Relaxed structures: P-3m1 Ge2Sb2Te5(0001) on P63/mmc Zr2N2S(0001)

3 cells of Ge2Sb2Te5(0001) on 4 of Zr2N2S(0001), with [01-10] along [11-20]; the film is strained by −1.7% and −1.7% in the plane and +1.9% along its normal. The learned potential PET-MAD placed the film on the substrate, for up to three pairs of terminations. DFT then relaxed up to 6 Å on each side of the interface, with the rest of the substrate held and the rest of the film rigid, and the same atoms of each slab alone.

The interface (12 Ge, 32 N, 16 S, 12 Sb, 30 Te and 32 Zr atoms), relaxed in r2SCAN+rVV10:
134
Lattice="7.2234 0 0 -3.6117 6.2557 0 0 0 76.8" pbc="T T F"
N 1.808 1.052 8.875
N 5.42 1.052 8.875
N 0.002 4.18 8.875
N 3.614 4.18 8.875
Zr 0.002 2.092 9.413
Zr 3.614 2.092 9.413
Zr -1.804 5.22 9.413
Zr 1.808 5.22 9.413
S 0 0.002 11.287
S 3.612 0.002 11.287
S -1.806 3.13 11.287
S 1.806 3.13 11.287
Zr -0.003 2.085 13.183
Zr 3.609 2.085 13.183
Zr -1.809 5.213 13.183
Zr 1.803 5.213 13.183
N 1.806 1.043 13.618
N 5.418 1.043 13.618
N 0 4.17 13.618
N 3.612 4.17 13.618
N 0 2.085 15.36
N 3.612 2.085 15.36
N -1.806 5.213 15.36
N 1.806 5.213 15.36
Zr 1.806 1.043 15.804
Zr 5.418 1.043 15.804
Zr 0 4.17 15.804
Zr 3.612 4.17 15.804
S 0 0 17.699
S 3.612 0 17.699
S -1.806 3.128 17.699
S 1.806 3.128 17.699
Zr 1.806 1.043 19.594
Zr 5.418 1.043 19.594
Zr 0 4.17 19.594
Zr 3.612 4.17 19.594
N 0 2.085 20.039
N 3.612 2.085 20.039
N -1.806 5.213 20.039
N 1.806 5.213 20.039
N 1.806 1.043 21.78
N 5.418 1.043 21.78
N 0 4.17 21.78
N 3.612 4.17 21.78
Zr 0 2.085 22.225
Zr 3.612 2.085 22.225
Zr -1.806 5.213 22.225
Zr 1.806 5.213 22.225
S 0 0 24.12
S 3.612 0 24.12
S -1.806 3.128 24.12
S 1.806 3.128 24.12
Zr 0 2.085 26.015
Zr 3.612 2.085 26.015
Zr -1.806 5.213 26.015
Zr 1.806 5.213 26.015
N 1.806 1.043 26.46
N 5.418 1.043 26.46
N 0 4.17 26.46
N 3.612 4.17 26.46
N 0.001 2.085 28.198
N 3.611 2.085 28.198
N -1.806 5.214 28.198
N 1.806 5.213 28.197
Zr 1.806 1.042 28.635
Zr 5.418 1.043 28.638
Zr 0 4.17 28.638
Zr 3.612 4.17 28.638
S 1.807 3.134 30.529
S 5.417 3.127 30.534
S 0.007 6.252 30.53
S 3.607 6.251 30.53
Zr 1.807 1.041 32.37
Zr 5.414 1.037 32.414
Zr 0.007 4.168 32.41
Zr 3.611 4.175 32.413
N -0.008 2.053 32.902
N 3.589 2.107 32.905
N -1.772 5.221 32.903
N 1.807 5.21 32.923
Te 4.296 0.976 35.919
Te 0.641 3.159 35.921
Te 4.185 5.155 35.921
Sb -1.776 3.095 37.634
Sb 1.837 5.182 37.646
Sb 1.835 1.012 37.705
Te -0.548 1.028 39.716
Te 3.042 3.067 39.715
Te -0.598 5.192 39.718
Ge 4.242 1.01 41.401
Ge 0.63 3.095 41.401
Ge -2.981 5.18 41.401
Te 1.834 1.009 43.149
Te -1.778 3.094 43.149
Te 1.834 5.18 43.149
Ge -0.577 1.01 44.898
Ge 3.035 3.095 44.898
Ge -0.577 5.18 44.898
Te 4.239 1.009 46.586
Te 0.628 3.094 46.586
Te -2.984 5.179 46.586
Sb 1.83 1.01 48.651
Sb -1.782 3.095 48.651
Sb 1.83 5.18 48.651
Te -0.577 1.008 50.385
Te 3.034 3.094 50.385
Te -0.577 5.179 50.385
Te 4.246 1.009 53.563
Te 0.635 3.094 53.563
Te -2.977 5.179 53.563
Sb 1.837 1.013 55.299
Sb -1.775 3.098 55.299
Sb 1.837 5.184 55.299
Te -0.571 1.009 57.366
Te 3.04 3.094 57.366
Te -0.571 5.179 57.366
Ge 4.242 1.01 59.054
Ge 0.63 3.095 59.054
Ge -2.981 5.18 59.054
Te 1.834 1.009 60.803
Te -1.778 3.094 60.803
Te 1.834 5.18 60.803
Ge -0.577 1.01 62.551
Ge 3.035 3.095 62.551
Ge -0.577 5.18 62.551
Te 4.241 1.01 64.236
Te 0.629 3.096 64.236
Te -2.982 5.181 64.236
Sb 1.835 1.013 66.287
Sb -1.776 3.098 66.287
Sb 1.835 5.183 66.287
Te -0.574 1.008 68.025
Te 3.038 3.094 68.025
Te -0.574 5.179 68.025

The strained slab of P-3m1 Ge2Sb2Te5(0001) alone (12 Ge, 12 Sb and 30 Te atoms), relaxed in r2SCAN+rVV10:
54
Lattice="7.2234 0 0 -3.6117 6.2557 0 0 0 46.08" pbc="T T F"
Te 4.249 1.011 6.99
Te 0.636 3.094 6.992
Te -2.976 5.178 6.99
Sb 1.843 1.008 8.728
Sb -1.77 3.095 8.729
Sb 1.842 5.18 8.729
Te -0.569 1.009 10.779
Te 3.041 3.095 10.78
Te -0.571 5.181 10.779
Ge 4.244 1.008 12.466
Ge 0.633 3.093 12.466
Ge -2.979 5.179 12.466
Te 1.836 1.007 14.214
Te -1.775 3.093 14.214
Te 1.836 5.178 14.214
Ge -0.575 1.008 15.962
Ge 3.037 3.093 15.962
Ge -0.575 5.178 15.962
Te 4.242 1.007 17.65
Te 0.63 3.092 17.65
Te -2.982 5.178 17.65
Sb 1.832 1.008 19.715
Sb -1.78 3.093 19.715
Sb 1.832 5.178 19.715
Te -0.575 1.006 21.45
Te 3.037 3.092 21.45
Te -0.575 5.177 21.45
Te 4.249 1.007 24.628
Te 0.637 3.092 24.628
Te -2.975 5.178 24.628
Sb 1.839 1.011 26.364
Sb -1.772 3.097 26.364
Sb 1.839 5.182 26.364
Te -0.569 1.007 28.43
Te 3.043 3.092 28.43
Te -0.569 5.178 28.43
Ge 4.244 1.008 30.119
Ge 0.633 3.093 30.119
Ge -2.979 5.179 30.119
Te 1.836 1.007 31.867
Te -1.775 3.093 31.867
Te 1.836 5.178 31.867
Ge -0.575 1.008 33.615
Ge 3.037 3.093 33.615
Ge -0.575 5.178 33.615
Te 4.244 1.009 35.301
Te 0.632 3.094 35.301
Te -2.98 5.179 35.301
Sb 1.837 1.011 37.352
Sb -1.774 3.096 37.352
Sb 1.837 5.182 37.352
Te -0.572 1.007 39.09
Te 3.04 3.092 39.09
Te -0.572 5.177 39.09
